Relaxed structures from a DFT study of these cases:
- atomic C on the Pd(111) surface; 1.7 C atoms/nm²
- subsurface interstitial C under the Pd(111) surface; 1.7 C atoms/nm²
- inward diffusion of C at the Pd(111) surface; 1.7 C atoms/nm²
- outward diffusion of C at the Pd(111) surface; 1.7 C atoms/nm²
- the transition state for diffusion of C into the Pd(111) surface; 1.7 C atoms/nm²

They can include metastable forms, forms that only their symmetry keeps from distorting, and reference structures, such as a clean host or a free molecule. Many lattices were held, and may come from another functional. Learned potentials proposed many of the starting structures, and made any amorphous part.

A slab (1 C and 54 Pd atoms), relaxed in rev-vdW-DF2 with the first 18 atoms held:
55
Lattice="8.2915 0 0 -4.1457 7.1806 0 0 0 24.8" pbc="T T F"
Pd 0 1.596 5.5
Pd 2.764 1.596 5.5
Pd 5.528 1.596 5.5
Pd -1.382 3.989 5.5
Pd 1.382 3.989 5.5
Pd 4.146 3.989 5.5
Pd -2.764 6.383 5.5
Pd 0 6.383 5.5
Pd 2.764 6.383 5.5
Pd 1.382 0.798 7.757
Pd 4.146 0.798 7.757
Pd 6.91 0.798 7.757
Pd 0 3.191 7.757
Pd 2.764 3.191 7.757
Pd 5.528 3.191 7.757
Pd -1.382 5.585 7.757
Pd 1.382 5.585 7.757
Pd 4.146 5.585 7.757
Pd 0 -0.001 9.997
Pd -1.383 2.394 9.997
Pd 1.382 2.394 9.997
Pd 4.145 2.393 10.003
Pd -2.764 4.787 10.003
Pd -0.001 4.79 10.008
Pd 2.763 4.787 10.003
Pd -1.38 7.18 10.008
Pd 1.379 7.18 10.008
Pd 0 1.596 12.246
Pd 4.145 3.99 12.249
Pd 2.761 1.594 12.255
Pd 5.53 1.594 12.255
Pd -1.379 3.988 12.256
Pd 1.379 3.988 12.255
Pd -2.764 6.386 12.255
Pd 0 6.383 12.278
Pd 2.763 6.386 12.255
Pd 1.387 0.796 14.52
Pd 4.146 0.796 14.521
Pd 6.905 0.796 14.52
Pd 0 3.198 14.52
Pd 2.764 3.192 14.494
Pd 5.528 3.192 14.494
Pd -1.38 5.587 14.52
Pd 1.38 5.587 14.52
Pd 4.146 5.586 14.494
Pd 1.387 2.398 16.771
Pd 4.146 2.418 16.752
Pd 6.905 2.398 16.77
Pd 2.785 4.777 16.751
Pd 5.508 4.777 16.751
Pd 4.146 7.176 16.77
Pd 2.689 0.045 16.864
Pd 5.604 0.045 16.864
Pd 0.001 4.701 16.864
C 0.001 6.384 17.674

A slab (1 C and 54 Pd atoms), relaxed in rev-vdW-DF2 with the first 18 atoms held:
55
Lattice="8.2915 0 0 -4.1457 7.1806 0 0 0 24.8" pbc="T T F"
Pd 0 1.596 5.5
Pd 2.764 1.596 5.5
Pd 5.528 1.596 5.5
Pd -1.382 3.989 5.5
Pd 1.382 3.989 5.5
Pd 4.146 3.989 5.5
Pd -2.764 6.383 5.5
Pd 0 6.383 5.5
Pd 2.764 6.383 5.5
Pd 1.382 0.798 7.757
Pd 4.146 0.798 7.757
Pd 6.91 0.798 7.757
Pd 0 3.191 7.757
Pd 2.764 3.191 7.757
Pd 5.528 3.191 7.757
Pd -1.382 5.585 7.757
Pd 1.382 5.585 7.757
Pd 4.146 5.585 7.757
Pd 0 0 9.995
Pd 2.762 0.001 10.005
Pd 5.53 0.001 10.006
Pd -1.382 2.393 9.995
Pd 1.382 2.393 9.995
Pd 4.146 2.392 10.007
Pd -2.763 4.788 10.007
Pd 0 4.785 10.006
Pd 2.763 4.788 10.007
Pd 0.001 1.596 12.241
Pd 2.763 1.595 12.261
Pd 5.53 1.595 12.261
Pd -1.38 3.988 12.261
Pd 1.382 3.988 12.261
Pd 4.147 3.99 12.257
Pd -2.763 6.384 12.261
Pd 0.001 6.383 12.251
Pd 2.765 6.384 12.261
Pd 1.371 0.805 14.513
Pd 4.148 0.819 14.548
Pd 6.925 0.805 14.513
Pd 0.002 3.176 14.513
Pd 2.77 3.194 14.512
Pd 5.526 3.193 14.512
Pd -1.398 5.574 14.549
Pd 1.403 5.574 14.548
Pd 4.148 5.581 14.513
C 0.003 6.382 15.798
Pd 1.392 2.397 16.773
Pd 4.149 2.422 16.81
Pd 6.905 2.398 16.773
Pd 2.792 4.772 16.81
Pd 5.506 4.772 16.81
Pd 4.149 7.172 16.774
Pd 2.724 0.025 16.942
Pd 5.574 0.025 16.942
Pd 0.004 4.737 16.942

A slab (1 C and 54 Pd atoms), relaxed in rev-vdW-DF2 with the first 18 atoms held:
55
Lattice="8.2915 0 0 -4.1457 7.1806 0 0 0 24.8" pbc="T T F"
Pd 0 1.596 5.5
Pd 2.764 1.596 5.5
Pd 5.528 1.596 5.5
Pd -1.382 3.989 5.5
Pd 1.382 3.989 5.5
Pd 4.146 3.989 5.5
Pd -2.764 6.383 5.5
Pd 0 6.383 5.5
Pd 2.764 6.383 5.5
Pd 1.382 0.798 7.757
Pd 4.146 0.798 7.757
Pd 6.91 0.798 7.757
Pd 0 3.191 7.757
Pd 2.764 3.191 7.757
Pd 5.528 3.191 7.757
Pd -1.382 5.585 7.757
Pd 1.382 5.585 7.757
Pd 4.146 5.585 7.757
Pd 2.763 0.001 10.004
Pd 5.531 0.002 9.994
Pd 8.287 0.002 9.994
Pd 1.383 2.395 10.008
Pd 4.143 2.395 10.008
Pd 6.909 2.389 9.994
Pd 0.001 4.786 10.004
Pd 2.763 4.785 10.008
Pd 5.526 4.786 10.004
Pd -1.383 3.978 12.242
Pd -2.774 6.388 12.241
Pd 0.008 6.388 12.242
Pd -0.001 1.596 12.253
Pd 2.763 1.592 12.271
Pd 5.526 1.596 12.253
Pd 1.378 3.99 12.271
Pd 4.147 3.99 12.271
Pd 2.763 6.382 12.254
Pd 1.384 0.793 14.533
Pd 4.14 0.792 14.532
Pd 6.908 0.797 14.498
Pd -0.004 3.197 14.533
Pd 2.762 3.191 14.502
Pd 5.528 3.197 14.533
Pd -1.384 5.584 14.454
Pd 1.374 5.583 14.533
Pd 4.15 5.583 14.533
C -1.385 5.583 16.346
Pd 5.544 0.01 16.78
Pd 8.27 0.009 16.78
Pd 1.383 2.395 16.772
Pd 4.138 2.395 16.769
Pd 6.907 2.371 16.78
Pd 2.76 4.781 16.771
Pd 2.761 0.14 17.06
Pd 0.119 4.715 17.061
Pd 5.401 4.715 17.06

A slab (1 C and 54 Pd atoms), relaxed in rev-vdW-DF2 with the first 18 atoms held:
55
Lattice="8.2915 0 0 -4.1457 7.1806 0 0 0 24.8" pbc="T T F"
Pd 0 1.596 5.5
Pd 2.764 1.596 5.5
Pd 5.528 1.596 5.5
Pd -1.382 3.989 5.5
Pd 1.382 3.989 5.5
Pd 4.146 3.989 5.5
Pd -2.764 6.383 5.5
Pd 0 6.383 5.5
Pd 2.764 6.383 5.5
Pd 1.382 0.798 7.757
Pd 4.146 0.798 7.757
Pd 6.91 0.798 7.757
Pd 0 3.191 7.757
Pd 2.764 3.191 7.757
Pd 5.528 3.191 7.757
Pd -1.382 5.585 7.757
Pd 1.382 5.585 7.757
Pd 4.146 5.585 7.757
Pd 0 0 9.999
Pd 2.758 0.004 10.006
Pd 5.534 0.004 10.006
Pd 1.382 2.386 10.006
Pd 4.146 2.393 10.021
Pd 6.909 2.386 10.006
Pd 0.001 4.787 9.984
Pd 2.771 4.79 10.006
Pd 5.521 4.79 10.006
Pd 0 1.576 12.273
Pd 2.763 1.596 12.289
Pd 5.528 1.596 12.289
Pd -1.415 3.97 12.254
Pd 1.416 3.97 12.254
Pd 4.146 3.99 12.289
Pd -2.781 6.393 12.273
Pd 0 6.422 12.254
Pd 2.781 6.393 12.273
C 0.001 4.787 13.443
Pd 1.387 0.801 14.547
Pd 6.907 0.801 14.547
Pd 4.147 5.582 14.548
Pd 4.147 0.822 14.57
Pd 0.001 3.154 14.607
Pd 2.785 3.181 14.571
Pd 5.508 3.181 14.571
Pd -1.413 5.605 14.607
Pd 1.416 5.605 14.607
Pd 0.003 0.004 16.805
Pd 4.148 2.397 16.85
Pd 2.767 0.013 16.851
Pd 5.53 0.013 16.85
Pd 1.393 2.392 16.851
Pd 6.904 2.392 16.851
Pd 0.003 4.79 16.892
Pd 2.775 4.785 16.851
Pd 5.522 4.785 16.852

A slab (1 C and 54 Pd atoms), relaxed in rev-vdW-DF2 with the first 18 atoms held:
55
Lattice="8.2915 0 0 -4.1457 7.1806 0 0 0 24.8" pbc="T T F"
Pd 0 1.596 5.5
Pd 2.764 1.596 5.5
Pd 5.528 1.596 5.5
Pd -1.382 3.989 5.5
Pd 1.382 3.989 5.5
Pd 4.146 3.989 5.5
Pd -2.764 6.383 5.5
Pd 0 6.383 5.5
Pd 2.764 6.383 5.5
Pd 1.382 0.798 7.757
Pd 4.146 0.798 7.757
Pd 6.91 0.798 7.757
Pd 0 3.191 7.757
Pd 2.764 3.191 7.757
Pd 5.528 3.191 7.757
Pd -1.382 5.585 7.757
Pd 1.382 5.585 7.757
Pd 4.146 5.585 7.757
Pd 2.79 0.015 9.971
Pd 5.527 0.001 10.018
Pd 8.265 0.015 9.971
Pd 1.381 2.394 10.029
Pd 4.146 2.393 10.018
Pd 6.908 2.393 10.018
Pd 0 4.787 10.029
Pd 2.763 4.787 10.029
Pd 5.527 4.757 9.971
Pd -2.763 6.383 12.077
Pd -0.004 1.599 12.296
Pd 2.768 1.599 12.296
Pd 5.527 1.596 12.294
Pd -1.382 3.984 12.295
Pd 1.382 3.99 12.302
Pd 4.146 3.985 12.296
Pd 0.004 6.385 12.296
Pd 2.759 6.385 12.296
C -2.765 6.384 13.941
Pd 4.152 0.802 14.562
Pd 6.904 0.802 14.562
Pd 0.009 3.198 14.578
Pd 2.755 3.198 14.578
Pd 5.528 3.185 14.562
Pd 1.382 5.576 14.578
Pd 1.382 0.921 14.691
Pd -1.277 5.525 14.69
Pd 4.039 5.524 14.691
Pd 5.527 0.002 16.827
Pd -1.382 2.396 16.827
Pd 4.145 2.396 16.827
Pd 2.771 0.006 16.923
Pd 8.284 0.006 16.923
Pd 1.382 2.416 16.93
Pd 0.018 4.779 16.929
Pd 2.746 4.779 16.93
Pd 5.528 4.782 16.923

A slab (1 C and 54 Pd atoms), relaxed in rev-vdW-DF2 with the first 18 atoms held:
55
Lattice="8.2915 0 0 -4.1457 7.1806 0 0 0 24.8" pbc="T T F"
Pd 0 1.596 5.5
Pd 2.764 1.596 5.5
Pd 5.528 1.596 5.5
Pd -1.382 3.989 5.5
Pd 1.382 3.989 5.5
Pd 4.146 3.989 5.5
Pd -2.764 6.383 5.5
Pd 0 6.383 5.5
Pd 2.764 6.383 5.5
Pd 1.382 0.798 7.757
Pd 4.146 0.798 7.757
Pd 6.91 0.798 7.757
Pd 0 3.191 7.757
Pd 2.764 3.191 7.757
Pd 5.528 3.191 7.757
Pd -1.382 5.585 7.757
Pd 1.382 5.585 7.757
Pd 4.146 5.585 7.757
Pd 0 0.004 9.993
Pd 2.766 0.001 10.005
Pd 5.525 0.001 10.005
Pd -1.382 2.394 10.006
Pd 1.382 2.393 10.005
Pd 4.146 2.391 10.005
Pd -2.761 4.785 9.993
Pd 0 4.787 10.006
Pd 2.761 4.785 9.993
Pd 4.146 3.99 12.24
Pd -2.764 6.382 12.24
Pd 2.764 6.382 12.24
Pd 0 1.592 12.257
Pd 2.764 1.596 12.263
Pd 5.527 1.596 12.263
Pd -1.385 3.991 12.257
Pd 1.385 3.991 12.257
Pd 0 6.383 12.263
Pd 1.382 0.799 14.513
Pd 4.145 0.798 14.515
Pd 6.909 0.799 14.512
Pd 0 3.191 14.504
Pd 2.763 3.19 14.513
Pd 5.528 3.19 14.513
Pd -1.381 5.584 14.513
Pd 1.381 5.584 14.513
Pd 4.145 5.585 14.478
Pd 2.764 0 16.78
Pd 5.527 0 16.779
Pd 1.432 2.364 16.828
Pd 4.145 2.393 16.78
Pd 6.859 2.364 16.829
Pd 0 4.845 16.829
Pd 2.789 4.801 16.756
Pd 5.502 4.801 16.756
Pd 4.145 7.151 16.756
C 0 3.191 17.72

A slab (1 C and 54 Pd atoms), relaxed in rev-vdW-DF2 with the first 18 atoms held:
55
Lattice="8.2915 0 0 -4.1457 7.1806 0 0 0 24.8" pbc="T T F"
Pd 0 1.596 5.5
Pd 2.764 1.596 5.5
Pd 5.528 1.596 5.5
Pd -1.382 3.989 5.5
Pd 1.382 3.989 5.5
Pd 4.146 3.989 5.5
Pd -2.764 6.383 5.5
Pd 0 6.383 5.5
Pd 2.764 6.383 5.5
Pd 1.382 0.798 7.757
Pd 4.146 0.798 7.757
Pd 6.91 0.798 7.757
Pd 0 3.191 7.757
Pd 2.764 3.191 7.757
Pd 5.528 3.191 7.757
Pd -1.382 5.585 7.757
Pd 1.382 5.585 7.757
Pd 4.146 5.585 7.757
Pd 0 0 10.009
Pd -1.379 2.394 10.004
Pd 1.379 2.394 10.004
Pd 4.146 2.394 10.007
Pd -2.762 4.79 10.004
Pd 0 4.787 9.98
Pd 2.762 4.79 10.004
Pd -1.383 7.179 10.004
Pd 1.383 7.179 10.004
Pd -1.378 3.992 12.248
Pd 1.377 3.992 12.248
Pd 0 6.377 12.248
Pd -0.001 1.595 12.27
Pd 2.762 1.595 12.256
Pd 5.528 1.595 12.256
Pd 4.145 3.991 12.256
Pd -2.765 6.383 12.269
Pd 2.764 6.384 12.269
Pd 4.145 0.734 14.546
Pd 1.371 0.792 14.531
Pd 6.919 0.792 14.531
Pd -0.001 3.191 14.517
Pd 2.707 3.223 14.546
Pd 5.583 3.224 14.545
Pd -1.383 5.585 14.517
Pd 1.381 5.585 14.517
Pd 4.145 5.597 14.53
C 4.146 2.395 15.49
Pd -1.373 2.389 16.829
Pd 1.369 2.388 16.83
Pd -2.763 4.798 16.83
Pd -0.002 4.786 16.777
Pd 2.76 4.798 16.83
Pd -1.393 7.172 16.83
Pd 1.389 7.172 16.83
Pd 4.144 7.179 16.8
Pd 4.144 2.392 17.349
